Relaxed structures: In(101) on Hf-ended SrHfO3(010) (orthorhombic perovskite structure)

The metal film is strained to fit the substrate, and the learned potential PET-MAD placed it. DFT then relaxed the substrate's upper half and the film's two nearest planes, with the rest of the film rigid.

The strained film alone (56 In atoms), relaxed in r2SCAN+rVV10:
56
Lattice="0 5.781 0 -23.0149 0 0 0 0 28.2374" pbc="T T F"
In -21.85 0.088 14.451
In -18.923 0.101 14.478
In -4.9 0.151 14.529
In -15.537 2.902 14.517
In -18.464 2.987 14.489
In -11.246 0.12 14.618
In -8.051 0.112 14.587
In -1.825 0.213 14.555
In -22.809 2.98 14.632
In -12.507 3.017 14.583
In -9.388 2.993 14.574
In -6.212 3.032 14.588
In -3.02 3.086 14.629
In -14.491 0.017 14.677
In -20.909 1.689 17.076
In -16.216 4.587 17.143
In -17.644 1.582 17.172
In -7.847 1.921 17.235
In -4.544 1.889 17.243
In -1.252 1.862 17.241
In -19.456 4.479 17.219
In -9.569 4.79 17.248
In -6.247 4.818 17.243
In -14.384 1.823 17.269
In -11.123 1.91 17.263
In -22.698 4.701 17.256
In -12.855 4.763 17.254
In -2.965 4.803 17.278
In -22.666 1.33 19.892
In -19.378 1.33 19.892
In -16.091 1.33 19.892
In -12.803 1.33 19.892
In -9.515 1.33 19.892
In -6.227 1.33 19.892
In -2.939 1.33 19.892
In -21.022 4.221 19.892
In -17.734 4.221 19.892
In -14.447 4.221 19.892
In -11.159 4.221 19.892
In -7.871 4.221 19.892
In -4.583 4.221 19.892
In -1.295 4.221 19.892
In -21.022 0.18 22.592
In -17.734 0.18 22.592
In -14.447 0.18 22.592
In -11.159 0.18 22.592
In -7.871 0.18 22.592
In -4.583 0.18 22.592
In -1.295 0.18 22.592
In -22.666 3.07 22.592
In -19.378 3.07 22.592
In -16.091 3.07 22.592
In -12.803 3.07 22.592
In -9.515 3.07 22.592
In -6.227 3.07 22.592
In -2.939 3.07 22.592

The substrate's slab alone (16 Hf, 48 O and 16 Sr atoms), relaxed in r2SCAN+rVV10:
80
Lattice="0 5.781 0 -23.0149 0 0 0 0 28.2374" pbc="T T F"
O -19.755 0.15 5.5
O -14.002 0.15 5.5
O -8.248 0.15 5.5
O -2.494 0.15 5.5
O -17.644 3.041 5.5
O -11.89 3.041 5.5
O -6.136 3.041 5.5
O -0.383 3.041 5.5
Sr -20.039 2.668 5.642
Sr -14.285 2.668 5.642
Sr -8.531 2.668 5.642
Sr -2.777 2.668 5.642
Sr -17.36 5.559 5.641
Sr -11.607 5.559 5.641
Sr -5.853 5.559 5.641
Sr -0.099 5.559 5.641
O -21.803 1.206 7.228
O -16.049 1.206 7.228
O -10.296 1.206 7.228
O -4.542 1.206 7.228
O -21.35 4.096 7.228
O -15.596 4.096 7.228
O -9.842 4.096 7.228
O -4.088 4.096 7.228
Hf -23.008 2.865 7.483
Hf -17.254 2.865 7.483
Hf -11.5 2.865 7.483
Hf -5.747 2.865 7.483
Hf -20.145 5.756 7.483
Hf -14.391 5.756 7.483
Hf -8.637 5.756 7.483
Hf -2.884 5.756 7.483
O -18.887 1.633 7.822
O -13.134 1.633 7.822
O -7.38 1.633 7.822
O -1.626 1.633 7.822
O -18.512 4.524 7.822
O -12.758 4.524 7.822
O -7.004 4.524 7.822
O -1.251 4.524 7.822
O -22.631 2.862 9.561
O -16.877 2.862 9.561
O -11.123 2.862 9.561
O -5.37 2.862 9.561
O -20.525 5.752 9.561
O -14.771 5.752 9.561
O -9.017 5.752 9.561
O -3.264 5.752 9.561
Sr -17.321 0.103 9.686
Sr -11.567 0.103 9.686
Sr -5.813 0.103 9.686
Sr -0.06 0.103 9.686
Sr -20.082 2.993 9.686
Sr -14.328 2.993 9.686
Sr -8.574 2.993 9.686
Sr -2.82 2.993 9.686
O -18.749 1.512 11.302
O -12.995 1.512 11.302
O -7.241 1.512 11.302
O -1.488 1.512 11.302
O -18.658 4.402 11.305
O -12.904 4.402 11.305
O -7.15 4.402 11.305
O -1.397 4.402 11.305
Hf -20.201 0.033 11.493
Hf -14.447 0.033 11.493
Hf -8.694 0.033 11.493
Hf -2.94 0.033 11.493
Hf -22.958 2.924 11.493
Hf -17.204 2.924 11.493
Hf -11.451 2.924 11.493
Hf -5.697 2.924 11.493
O -21.651 1.398 11.788
O -15.898 1.398 11.788
O -10.144 1.398 11.788
O -4.39 1.398 11.788
O -21.51 4.29 11.786
O -15.757 4.29 11.787
O -10.003 4.29 11.787
O -4.249 4.29 11.787

The strained film alone (56 In atoms), relaxed in r2SCAN+rVV10:
56
Lattice="0 5.781 0 -23.0149 0 0 0 0 28.2374" pbc="T T F"
In -21.007 0.134 14.068
In -17.719 0.134 14.068
In -14.431 0.134 14.068
In -11.144 0.134 14.068
In -7.856 0.134 14.068
In -4.568 0.134 14.068
In -1.28 0.134 14.068
In -22.651 3.024 14.068
In -19.363 3.024 14.068
In -16.076 3.024 14.068
In -12.788 3.025 14.068
In -9.5 3.024 14.068
In -6.212 3.024 14.068
In -2.924 3.024 14.068
In -21.007 1.92 16.713
In -17.719 1.92 16.713
In -14.431 1.92 16.713
In -11.144 1.92 16.713
In -7.856 1.92 16.713
In -4.568 1.92 16.713
In -1.28 1.92 16.713
In -22.651 4.811 16.713
In -19.363 4.811 16.713
In -16.075 4.811 16.713
In -12.787 4.811 16.713
In -9.5 4.811 16.713
In -6.212 4.811 16.713
In -2.924 4.811 16.713
In -22.651 1.249 19.37
In -19.363 1.249 19.37
In -16.075 1.249 19.37
In -12.787 1.249 19.37
In -9.5 1.249 19.37
In -6.212 1.249 19.37
In -2.924 1.249 19.37
In -21.007 4.14 19.37
In -17.719 4.14 19.37
In -14.431 4.14 19.37
In -11.143 4.14 19.37
In -7.856 4.14 19.37
In -4.568 4.14 19.37
In -1.28 4.14 19.37
In -21.007 0.099 22.069
In -17.719 0.099 22.069
In -14.431 0.099 22.069
In -11.143 0.099 22.069
In -7.856 0.099 22.069
In -4.568 0.099 22.069
In -1.28 0.099 22.069
In -22.651 2.989 22.069
In -19.363 2.989 22.069
In -16.075 2.989 22.069
In -12.787 2.989 22.069
In -9.5 2.989 22.069
In -6.212 2.989 22.069
In -2.924 2.989 22.069
